Relaxed point defects in Pb4Hf3TeO13 (R3m)

Each is one defect in a periodic cell, named by the atoms that it adds and removes. Nearby atoms may have rearranged, and its site needn't be the most stable one. Unless it was free, the lattice is the bulk crystal's, which may come from another functional.

O in place of one Te atom (Hf12O53Pb16Te3, charge -6), loosely relaxed in r2SCAN:
84
Lattice="0 8.737 6.1747 7.5665 -4.3685 6.1747 7.5665 4.3685 -6.1747" pbc="T T T"
O 7.531 4.401 -3.817
Te 3.798 2.196 -3.099
Te 11.357 2.189 -3.073
Pb 5.63 5.505 -2.966
O 5.171 3.036 -2.063
O 9.96 2.987 -2.037
O 7.594 7.14 -2.035
O 6.212 5.208 -0.779
O 7.593 2.66 -0.504
O 9.089 5.229 -0.399
Pb 11.098 6.632 -0.097
Hf 3.821 0.004 0.01
Pb 14.883 0.079 -0.005
Pb 7.372 0.153 -0.02
Hf 13.267 3.249 0.049
Hf 1.919 3.273 0.002
Hf 5.701 3.342 0
Hf 5.699 9.817 0.014
Hf 9.464 3.27 0.078
Hf 7.562 6.525 0.069
O 5.324 1.298 0.194
O 9.115 7.873 0.243
O 3.797 3.882 0.442
O 12.94 1.249 0.513
O 9.875 1.293 0.49
O 11.399 3.866 0.482
O 6.027 7.845 0.456
O 2.327 1.3 0.635
O 7.608 10.448 0.601
O 6.209 4.43 1.708
O 3.75 -0.591 2.016
O 11.377 -0.601 2.003
O 5.914 2.999 2.024
O 9.185 3.425 2.019
O 1.385 3.523 2.027
O 13.803 3.531 2.024
O 7.678 6.46 2.028
O 5.204 10.166 2.03
O 9.963 10.195 1.993
O 11.259 6.559 2.182
O 7.511 -0.003 2.296
O 3.789 6.634 2.3
Pb 1.921 1.142 2.968
Pb 9.306 1.39 3.047
Pb 11.021 4.333 3.003
Pb 4.137 4.405 3.046
Pb 7.619 10.916 3.044
Te 0.025 4.363 3.094
Pb 5.914 7.433 3.063
Pb 9.334 7.444 3.23
Pb 1.983 7.66 3.207
Pb 5.774 1.107 3.441
O 1.404 5.246 4.118
O 9.345 5.394 4.119
O 3.708 9.317 4.134
O 5.179 -1.393 4.179
O 9.961 -1.432 4.164
O 7.555 2.309 4.159
O 13.81 5.178 4.191
O 5.817 5.443 4.175
O 11.371 9.349 4.183
O 2.463 7.338 5.503
O 7.593 -1.759 5.671
O 12.863 7.401 5.686
O 6.128 0.776 5.762
O 9.912 7.414 5.76
O 9.108 0.827 5.863
O 3.792 4.772 5.86
O 11.399 4.812 5.851
O 5.337 7.446 5.94
Hf 7.609 2.159 6.133
Hf 5.686 5.464 6.142
Hf 9.491 5.469 6.097
Pb 11.241 2.342 6.19
Hf 1.926 5.47 6.165
Hf 11.324 8.721 6.187
O 9.133 3.475 6.591
O 6.149 3.508 6.73
O 7.604 6.012 6.733
O 7.516 1.571 8.194
O 5.169 5.733 8.236
O 9.971 5.795 8.184
Pb 5.646 3.203 9.044
Pb 7.67 6.547 9.099

O in place of one Te atom (Hf12O53Pb16Te3, charge -5, atomic moments summing to 0.9 μB), loosely relaxed in r2SCAN:
84
Lattice="0 8.737 6.1747 7.5665 -4.3685 6.1747 7.5665 4.3685 -6.1747" pbc="T T T"
O 7.526 4.394 -3.849
O 5.175 3.006 -2.048
O 9.962 2.976 -2.041
O 7.614 7.148 -2.048
O 6.202 5.206 -0.845
O 7.59 2.669 -0.466
O 9.087 5.211 -0.436
Hf 5.707 3.349 -0.057
Pb 11.093 6.579 -0.062
Hf 3.83 0.011 0.022
Pb 14.911 0.108 -0.028
Pb 7.377 0.165 -0.011
Hf 1.934 3.276 0.002
Hf 13.272 3.255 0.039
Hf 7.565 6.515 0.004
Hf 5.699 9.806 0.016
Hf 9.481 3.254 0.074
O 5.326 1.34 0.338
O 9.104 7.862 0.278
O 9.888 1.281 0.48
O 12.939 1.253 0.481
O 3.825 3.847 0.501
O 11.405 3.889 0.483
O 6.048 7.823 0.488
O 2.314 1.293 0.617
O 7.607 10.436 0.612
O 6.116 4.651 1.633
O 3.745 -0.599 2.012
O 11.397 -0.616 1.998
O 9.191 3.418 2.011
O 1.393 3.543 2.02
O 13.803 3.534 2.015
O 7.699 6.312 1.99
O 5.212 10.149 2.036
O 9.966 10.174 1.999
O 6.088 3.319 2.076
O 11.244 6.539 2.221
O 7.481 0.016 2.304
O 3.748 6.611 2.372
Pb 1.914 1.12 2.959
Pb 11.018 4.302 3.024
Pb 7.634 10.896 3.001
Te 3.792 -2.185 3.099
Pb 13.172 1.128 3.142
Pb 9.306 1.381 3.051
Te 0.025 4.368 3.082
Pb 5.914 7.389 3.051
Te 3.803 10.917 3.075
Pb 3.972 4.438 3.207
Pb 9.313 7.388 3.245
Pb 1.959 7.683 3.246
Pb 5.751 1.144 3.425
O 7.552 2.308 4.137
O 1.418 5.243 4.116
O 9.34 5.357 4.135
O 5.183 -1.368 4.159
O 9.983 -1.43 4.17
O 13.823 5.169 4.197
O 5.793 5.414 4.164
O 3.744 9.313 4.151
O 11.383 9.337 4.169
O 2.461 7.341 5.535
O 7.601 -1.752 5.683
O 6.124 0.78 5.717
O 9.919 7.4 5.722
O 12.865 7.381 5.683
O 9.118 0.831 5.842
O 3.783 4.779 5.821
O 11.403 4.789 5.862
O 5.352 7.464 5.904
Hf 7.607 2.161 6.119
Hf 5.689 5.466 6.136
Hf 9.494 5.454 6.112
Pb 11.235 2.335 6.23
Hf 1.919 5.463 6.182
Hf 11.337 8.705 6.172
O 9.128 3.469 6.602
O 6.146 3.511 6.719
O 7.603 6.022 6.727
O 7.512 1.575 8.185
O 5.169 5.744 8.22
O 9.973 5.783 8.194
Pb 5.641 3.199 9.051
Pb 7.638 6.56 9.089
